Relaxed crystal structures

BaBeS2 (I-42d), relaxed in HSEsol:
{"group": "I-42d", "cell": {"a": 6.71, "c": 7.524}, "sites": [["Ba", "4a", 0, 0, 0], ["Be", "4b", 0, 0, 0.5], ["S", "8d", 0.364, 0.25, 0.125]]}

NaBS2 (I-42d), relaxed in r2SCAN:
{"group": "I-42d", "cell": {"a": 5.881, "c": 7.634}, "sites": [["Na", "4a", 0, 0, 0], ["B", "4b", 0, 0, 0.5], ["S", "8d", 0.3537, 0.25, 0.125]]}

LiGaS2 (P3m1), relaxed in r2SCAN:
{"group": "P3m1", "cell": {"a": 3.767, "c": 6.577}, "sites": [["Li", "1a", 0, 0, 0.708], ["Ga", "1c", "2/3", "1/3", 0.2753], ["S", "1b", "1/3", "2/3", 0.1211], ["S", "1c", "2/3", "1/3", 0.6023]]}

NaGaS2 (P3m1), relaxed in r2SCAN:
{"group": "P3m1", "cell": {"a": 3.841, "c": 6.821}, "sites": [["Na", "1a", 0, 0, 0.697], ["Ga", "1c", "2/3", "1/3", 0.1876], ["S", "1b", "1/3", "2/3", 0.0323], ["S", "1c", "2/3", "1/3", 0.4953]]}
